Relaxed surfaces of AuTa3 (R-3m)

Miller indices refer to the conventional cell with roughly a = 9.3 Å, c = 2.9 Å. A slab's termination, or an adsorbate's site, needn't be the most stable one. Unless it was free, the lattice is the bulk crystal's, which may come from another functional.

A (11-20) slab (3 Au and 9 Ta atoms), relaxed in r2SCAN with the first 4 atoms held:
12
Lattice="2.8079 0 0 0.936 5.3886 0 0 0 26.5666" pbc="T T F"
Ta 0 0 12.117
Au 1.872 2.694 12.117
Ta 0.936 1.347 14.45
Ta 2.808 4.041 14.45
Au 0 0 7.471
Ta 1.872 2.694 7.598
Ta 0.908 1.346 9.791
Ta 2.836 4.043 9.791
Au 0 0 16.814
Ta 1.872 2.694 16.756
Ta 0.982 1.435 19.088
Ta 2.762 3.954 19.088

A (02-21) slab (7 Au and 21 Ta atoms), relaxed in r2SCAN with the first 12 atoms held:
28
Lattice="5.7045 0 0 -1.9308 5.3677 0 0 0 28.7356" pbc="T T F"
Au 1.843 2.621 12.062
Ta 4.695 2.621 12.062
Ta 0.877 5.305 12.062
Ta 3.73 5.305 12.062
Ta 0.877 1.248 14.368
Ta 3.73 1.248 14.368
Ta -0.088 3.932 14.368
Au 2.764 3.932 14.368
Ta 1.799 2.559 16.674
Ta 4.651 2.559 16.674
Ta 0.833 5.242 16.674
Au 3.686 5.242 16.674
Au 3.68 5.234 7.348
Ta 1.946 2.769 7.514
Ta 2.731 0.011 7.589
Ta -0.915 2.574 7.589
Au 0.871 1.239 9.703
Ta 2.866 4.077 9.723
Ta 3.705 1.351 9.793
Ta 0.018 3.943 9.793
Ta 3.754 1.145 18.942
Ta -0.194 3.92 18.942
Au 0.884 1.257 19.033
Ta 2.662 3.786 19.013
Ta 4.728 2.485 21.147
Ta 0.739 5.29 21.147
Ta 3.582 5.095 21.222
Au 1.849 2.63 21.388

A (10-11) slab (6 Au and 18 Ta atoms), relaxed in r2SCAN with the first 8 atoms held:
24
Lattice="5.4693 0 0 -2.4944 4.8673 0 0 0 29.488" pbc="T T F"
Ta 0.526 0.861 12.755
Au 2.014 3.295 12.755
Ta 3.021 0.468 14.081
Ta -0.961 2.902 14.081
Ta 0.046 0.075 15.407
Au 1.533 2.509 15.407
Ta 4.028 2.116 16.733
Ta 0.046 4.549 16.733
Au 0.019 0.032 7.412
Ta 1.532 2.507 7.688
Ta 4.087 1.973 8.757
Ta -0.108 4.537 8.757
Au 2.492 4.077 10.097
Ta 1.035 1.694 10.152
Ta 3.522 1.213 11.425
Ta -0.527 3.687 11.425
Ta 2.463 4.03 17.985
Au 1.005 1.644 18.14
Ta 3.801 1.253 19.41
Ta -0.619 3.954 19.41
Ta 1.77 2.896 20.637
Au 0.197 0.322 21.562
Ta 2.87 0.353 21.797
Ta -0.995 2.715 21.797

A (10-10) slab (6 Au and 18 Ta atoms), relaxed in r2SCAN with the first 8 atoms held:
24
Lattice="2.8079 0 0 0 9.3333 0 0 0 29.7186" pbc="T T F"
Ta 1.872 2.333 12.839
Ta 1.872 7 12.839
Ta 0.936 0 14.186
Au 0.936 4.667 14.186
Ta 0 2.333 15.533
Ta 0 7 15.533
Au 1.872 0 16.88
Ta 1.872 4.667 16.88
Ta 0.089 2.324 7.715
Ta 0.089 7.01 7.715
Au 1.502 4.667 8.591
Ta 1.731 0 8.679
Ta 1.015 2.288 10.202
Ta 1.015 7.045 10.202
Ta 2.762 4.667 11.398
Au 2.7 0 11.459
Ta 0.988 2.37 18.301
Ta 0.988 6.964 18.301
Au 2.432 4.667 19.529
Ta 0.172 0 19.55
Ta 2.189 2.233 21.034
Ta 2.189 7.1 21.034
Ta 1.012 4.667 21.954
Au 0.878 0 22.255

A (21-31) slab (7 Au and 21 Ta atoms), relaxed in r2SCAN with the first 12 atoms held:
28
Lattice="5.4693 0 0 2.0139 6.2448 0 0 0 28.3376" pbc="T T F"
Ta 4.508 0.189 11.585
Ta 5.515 3.312 11.585
Au 1.533 1.108 12.618
Ta 2.54 4.231 12.618
Ta 4.028 2.028 13.652
Ta 5.035 5.15 13.652
Au 1.053 2.947 14.686
Ta 2.06 6.069 14.686
Ta 2.54 0.743 15.719
Ta 3.547 3.866 15.719
Ta 5.035 1.663 16.753
Au 6.042 4.785 16.753
Ta 1.857 2.673 7.665
Ta 3.167 5.808 7.815
Au 4.602 3.437 8.013
Ta 3.595 0.65 8.442
Ta 6.858 4.588 9.511
Ta 0.572 1.447 9.62
Ta 3.082 2.484 10.473
Au 4.056 5.402 10.455
Ta 2.064 2.554 17.73
Ta 3.167 5.692 17.798
Ta 4.536 3.387 18.844
Au 3.699 0.537 19.062
Ta 1.559 4.409 19.714
Ta 0.799 1.257 19.847
Ta 4.078 5.254 20.622
Au 3.018 2.539 21.021

A (13-41) slab (14 Au and 42 Ta atoms), relaxed in r2SCAN with the first 20 atoms held:
56
Lattice="5.7045 0 0 -2.0189 14.1305 0 0 0 27.1634" pbc="T T F"
Ta 1.799 5.429 11.83
Ta 4.651 5.429 11.83
Ta 0.789 12.494 11.83
Ta 3.642 12.494 11.83
Au -0.088 2.892 12.706
Ta 2.764 2.892 12.706
Au -1.098 9.957 12.706
Ta 1.755 9.957 12.706
Ta 0.877 0.355 13.582
Ta 3.73 0.355 13.582
Ta -0.132 7.42 13.582
Ta 2.72 7.42 13.582
Au 0.833 4.883 14.458
Ta 3.686 4.883 14.458
Au -0.176 11.949 14.458
Ta 2.676 11.949 14.458
Ta 1.799 2.347 15.334
Ta 4.651 2.347 15.334
Ta 0.789 9.412 15.334
Ta 3.642 9.412 15.334
Au 0.35 10.817 7.427
Ta 3.239 10.865 7.7
Ta -1.142 8.506 8.365
Ta -0.187 1.543 8.544
Ta 1.714 8.467 8.495
Ta 2.545 1.397 8.596
Au 1.659 12.949 8.827
Au 2.685 5.868 9.2
Ta -0.213 6.048 9.224
Ta -1.202 13.023 9.215
Ta 1.066 3.544 9.923
Ta -0.178 10.532 10.037
Ta 3.923 3.378 10.064
Ta 2.679 10.488 10.19
Au 4.481 0.671 10.912
Au 3.597 7.929 10.942
Ta 1.675 0.957 11.007
Ta 0.726 7.983 10.995
Au 1.843 6.912 16.221
Ta 4.714 6.858 16.168
Ta -1.939 13.884 16.157
Au 2.978 0.04 16.251
Ta 2.762 4.353 16.973
Ta -0.087 4.308 17.127
Ta 1.517 11.463 17.099
Ta -1.33 11.297 17.24
Ta 0.938 1.818 17.949
Ta -0.052 8.793 17.939
Au 2.756 8.972 17.963
Au 3.781 1.892 18.336
Ta -0.077 13.297 18.619
Ta 2.895 13.443 18.567
Ta 3.726 6.374 18.669
Ta 0.878 6.335 18.798
Ta 2.201 3.975 19.463
Au 5.09 4.023 19.737

A (41-50) slab (7 Au and 21 Ta atoms), relaxed in r2SCAN with the first 12 atoms held:
28
Lattice="2.8079 0 0 0.936 14.2568 0 0 0 26.3649" pbc="T T F"
Ta 2.808 3.055 10.978
Au 1.872 10.183 10.978
Ta 1.872 5.601 11.86
Ta 0.936 12.729 11.86
Au 1.872 1.018 12.741
Ta 0.936 8.147 12.741
Ta 0.936 3.564 13.623
Ta 2.808 10.693 13.623
Au 2.808 6.11 14.505
Ta 1.872 13.238 14.505
Ta 2.808 1.528 15.387
Ta 1.872 8.656 15.387
Au 0.241 0.019 7.534
Ta 1.968 7.261 7.744
Ta 0.905 9.684 8.346
Ta 1.864 2.512 8.525
Au 0.594 5.042 8.995
Ta 2.74 12.248 9.145
Ta 0.867 0.469 10.134
Ta 2.889 7.672 10.172
Ta 1.795 4.108 16.191
Au 3.348 11.194 16.195
Ta 1.029 6.648 17.226
Ta 3.136 13.838 17.256
Au 1.007 2.042 17.987
Ta 2.896 9.094 18.045
Ta 2.639 4.595 18.635
Ta 1.922 11.661 18.596

A (01-12) slab (8 Au and 24 Ta atoms), relaxed in r2SCAN with the first 10 atoms held:
32
Lattice="5.4693 0 0 0 9.3333 0 0 0 25.9657" pbc="T T F"
Ta 2.014 0 11.6
Au 2.014 4.667 11.6
Ta 0.526 2.333 12.291
Ta 0.526 7 12.291
Au 4.508 0 12.983
Ta 4.508 4.667 12.983
Ta 3.021 2.333 13.674
Ta 3.021 7 13.674
Ta 1.533 0 14.366
Au 1.533 4.667 14.366
Au 0.063 0 7.439
Ta 4.07 2.206 8.37
Ta 4.07 7.128 8.37
Ta 2.446 0 8.844
Au 2.544 4.667 8.755
Ta 1.136 2.365 9.536
Ta 1.136 6.969 9.536
Ta 4.914 4.667 10.105
Au 5.016 0 10.234
Ta 3.524 2.298 10.945
Ta 3.524 7.035 10.945
Ta 5.415 2.159 14.998
Ta 5.415 7.175 14.998
Ta 4.251 4.667 15.703
Au 3.752 0 16.463
Ta 2.353 2.6 16.451
Ta 2.353 6.733 16.451
Ta 1.064 0 17.011
Ta 5.018 2.29 17.589
Ta 5.018 7.043 17.589
Au 0.873 4.667 18.058
Ta 3.515 4.667 18.186

A (02-21) slab (4 Au and 12 Ta atoms), relaxed in r2SCAN with the first 8 atoms held:
16
Lattice="5.7045 0 0 -1.9308 5.3677 0 0 0 21.8178" pbc="T T F"
Au 0.921 1.311 9.756
Ta 3.774 1.311 9.756
Ta -0.044 3.994 9.756
Ta 2.808 3.994 9.756
Au 1.843 2.621 12.062
Ta 4.695 2.621 12.062
Ta 0.877 5.305 12.062
Ta 3.73 5.305 12.062
Ta 2.753 0.02 7.545
Ta -0.913 2.598 7.545
Ta 1.939 2.758 7.508
Au 3.687 5.245 7.465
Ta 0.825 1.174 14.31
Ta 3.677 1.334 14.272
Ta 0.011 3.912 14.272
Au 2.851 4.055 14.353

A (02-21) slab (4 Au and 12 Ta atoms), relaxed in r2SCAN with the first 8 atoms held:
16
Lattice="5.7045 0 0 -1.9308 5.3677 0 0 0 21.8178" pbc="T T F"
Au 3.687 5.245 6.215
Ta 2.753 0.02 6.295
Ta -0.913 2.598 6.295
Ta 1.939 2.758 6.258
Au 0.921 1.311 8.506
Ta 3.774 1.311 8.506
Ta -0.044 3.994 8.506
Ta 2.808 3.994 8.506
Ta 2.713 0.033 10.76
Ta -0.888 2.564 10.76
Au 1.924 2.737 10.897
Ta 3.638 5.175 10.895
Ta 3.68 1.406 12.945
Ta 0.078 3.939 12.945
Ta 0.823 1.17 13.082
Au 2.882 4.1 13.353

A (02-21) slab with H added as an adsorbate (8 Au, 1 H and 24 Ta atoms), relaxed in r2SCAN with the first 16 atoms held:
33
Lattice="3.7736 5.3677 0 -7.6353 5.3677 0 0 0 21.8178" pbc="T T F"
Au -2.017 5.245 6.215
Au 3.687 5.245 6.215
Ta -0.913 2.598 6.295
Ta -3.766 2.758 6.258
Ta 1.939 2.758 6.258
Ta -4.882 5.388 6.295
Ta 0.822 5.388 6.295
Ta -2.844 7.965 6.295
Au 0.921 1.311 8.506
Ta -2.896 3.994 8.506
Ta -0.044 3.994 8.506
Ta 2.808 3.994 8.506
Ta -3.862 6.678 8.506
Au -1.009 6.678 8.506
Ta 1.843 6.678 8.506
Ta -1.975 9.362 8.506
Ta -0.888 2.564 10.754
Ta -4.923 5.385 10.759
Ta 0.808 5.391 10.786
Ta -2.827 7.929 10.761
Au -3.771 2.726 10.894
Au 1.91 2.727 10.91
Ta -2.053 5.186 10.885
Ta -3.98 10.551 10.881
Ta -3.959 6.75 12.937
Ta -1.839 9.277 12.95
Ta -1.948 1.398 13.012
Ta 0.077 3.926 12.99
Ta -6.807 6.525 13.097
Ta -1.073 6.543 13.061
Au -2.811 4.087 13.336
Au -4.711 9.441 13.323
H 0.375 5.654 14.07

A (02-21) slab with H added as an adsorbate (8 Au, 1 H and 24 Ta atoms), relaxed in r2SCAN with the first 16 atoms held:
33
Lattice="3.7736 5.3677 0 -7.6353 5.3677 0 0 0 21.8178" pbc="T T F"
Au -2.017 5.245 6.215
Au 3.687 5.245 6.215
Ta -0.913 2.598 6.295
Ta -3.766 2.758 6.258
Ta 1.939 2.758 6.258
Ta -4.882 5.388 6.295
Ta 0.822 5.388 6.295
Ta -2.844 7.965 6.295
Au 0.921 1.311 8.506
Ta -2.896 3.994 8.506
Ta -0.044 3.994 8.506
Ta 2.808 3.994 8.506
Ta -3.862 6.678 8.506
Au -1.009 6.678 8.506
Ta 1.843 6.678 8.506
Ta -1.975 9.362 8.506
Ta 0.763 5.42 10.748
Ta -2.793 7.92 10.748
Ta -0.856 2.562 10.76
Ta -4.934 5.429 10.76
Au 1.93 2.745 10.897
Au -3.763 2.762 10.906
Ta 3.61 5.136 10.928
Ta -2.071 5.169 10.897
Ta -2.003 1.413 12.921
Ta 0.196 3.945 12.934
Ta -5.628 3.961 12.921
Ta -3.989 6.887 12.934
Ta -1.116 6.526 13.057
Ta 0.815 1.16 13.161
Au -2.793 4.141 13.33
Au 3.053 4.343 13.757
H 1.888 2.685 13.89

A (02-21) slab (8 Au and 24 Ta atoms), relaxed in r2SCAN with the first 16 atoms held:
32
Lattice="3.7736 5.3677 0 -7.6353 5.3677 0 0 0 21.8178" pbc="T T F"
Au -2.017 5.245 6.215
Au 3.687 5.245 6.215
Ta -0.913 2.598 6.295
Ta -3.766 2.758 6.258
Ta 1.939 2.758 6.258
Ta -4.882 5.388 6.295
Ta 0.822 5.388 6.295
Ta -2.844 7.965 6.295
Au 0.921 1.311 8.506
Ta -2.896 3.994 8.506
Ta -0.044 3.994 8.506
Ta 2.808 3.994 8.506
Ta -3.862 6.678 8.506
Au -1.009 6.678 8.506
Ta 1.843 6.678 8.506
Ta -1.975 9.362 8.506
Ta -0.882 2.563 10.758
Ta -4.924 5.405 10.757
Ta 0.781 5.405 10.759
Ta -2.812 7.931 10.757
Au -3.775 2.744 10.898
Au 1.929 2.743 10.898
Ta -2.068 5.172 10.902
Ta 3.636 5.172 10.902
Ta 0.077 3.944 12.939
Ta -3.952 6.779 12.939
Ta 1.752 6.779 12.94
Ta -1.853 9.312 12.937
Ta 0.826 1.177 13.081
Ta -1.105 6.545 13.081
Au -2.822 4.106 13.375
Au 2.881 4.106 13.374

A (11-20) slab (2 Au and 6 Ta atoms), relaxed in r2SCAN with the first 4 atoms held:
8
Lattice="2.8079 0 0 0.936 5.3886 0 0 0 21.9" pbc="T T F"
Au 0 0 6.227
Ta 1.872 2.694 6.332
Ta 0.936 1.347 8.533
Ta 2.808 4.041 8.533
Ta 0 0 10.829
Au 1.872 2.694 10.897
Ta 0.896 1.259 13.163
Ta 2.848 4.129 13.163

A (11-20) slab with H added as an adsorbate (6 Au, 1 H and 18 Ta atoms), relaxed in r2SCAN with the first 12 atoms held:
25
Lattice="3.7438 5.3886 0 -4.6798 5.3886 0 0 0 21.9" pbc="T T F"
Au 0 0 6.227
Au -1.872 5.389 6.227
Au 0.936 5.389 6.227
Ta -0.936 2.694 6.332
Ta 1.872 2.694 6.332
Ta 0 8.083 6.332
Ta 0.936 1.347 8.533
Ta -2.808 4.041 8.533
Ta 0 4.041 8.533
Ta 2.808 4.041 8.533
Ta -0.936 6.736 8.533
Ta 1.872 6.736 8.533
Ta -1.888 5.346 10.825
Ta 0.92 5.334 10.843
Ta -0.952 10.74 10.842
Au -0.812 2.694 10.916
Au -2.683 8.06 10.899
Au 0.121 8.052 10.876
Ta -3.787 6.645 13.147
Ta -1.005 6.647 13.133
Ta 1.792 6.656 13.118
Ta -2.792 4.103 13.175
Ta 0.028 4.12 13.229
Ta 2.809 4.115 13.192
H -4.113 5.034 14.329

A (11-20) slab with H added as an adsorbate (6 Au, 1 H and 18 Ta atoms), relaxed in r2SCAN with the first 12 atoms held:
25
Lattice="3.7438 5.3886 0 -4.6798 5.3886 0 0 0 21.9" pbc="T T F"
Au 0 0 6.227
Au -1.872 5.389 6.227
Au 0.936 5.389 6.227
Ta -0.936 2.694 6.332
Ta 1.872 2.694 6.332
Ta 0 8.083 6.332
Ta 0.936 1.347 8.533
Ta -2.808 4.041 8.533
Ta 0 4.041 8.533
Ta 2.808 4.041 8.533
Ta -0.936 6.736 8.533
Ta 1.872 6.736 8.533
Ta -1.846 5.452 10.838
Ta 0.967 5.454 10.843
Ta 0.027 0.062 10.851
Au -1.15 2.719 10.887
Au 1.648 2.727 10.891
Au -0.228 8.113 10.87
Ta -2.71 4.032 13.089
Ta -1.804 9.466 13.129
Ta 0.091 4.069 13.169
Ta -3.638 6.599 13.218
Ta -0.862 6.618 13.208
Ta 1.94 6.622 13.241
H -1.354 3.066 14.209

A (11-20) slab (6 Au and 18 Ta atoms), relaxed in r2SCAN with the first 12 atoms held:
24
Lattice="3.7438 5.3886 0 -4.6798 5.3886 0 0 0 21.9" pbc="T T F"
Au 0 0 6.227
Au -1.872 5.389 6.227
Au 0.936 5.389 6.227
Ta -0.936 2.694 6.332
Ta 1.872 2.694 6.332
Ta 0 8.083 6.332
Ta 0.936 1.347 8.533
Ta -2.808 4.041 8.533
Ta 0 4.041 8.533
Ta 2.808 4.041 8.533
Ta -0.936 6.736 8.533
Ta 1.872 6.736 8.533
Ta -1.885 5.345 10.827
Ta 0.922 5.345 10.827
Ta -0.949 10.733 10.827
Au -0.795 2.676 10.894
Au -2.667 8.066 10.894
Au 0.141 8.065 10.895
Ta 0.874 1.261 13.127
Ta -1 6.65 13.127
Ta 1.808 6.651 13.127
Ta -2.793 4.145 13.196
Ta 0.018 4.143 13.196
Ta 2.822 4.145 13.196
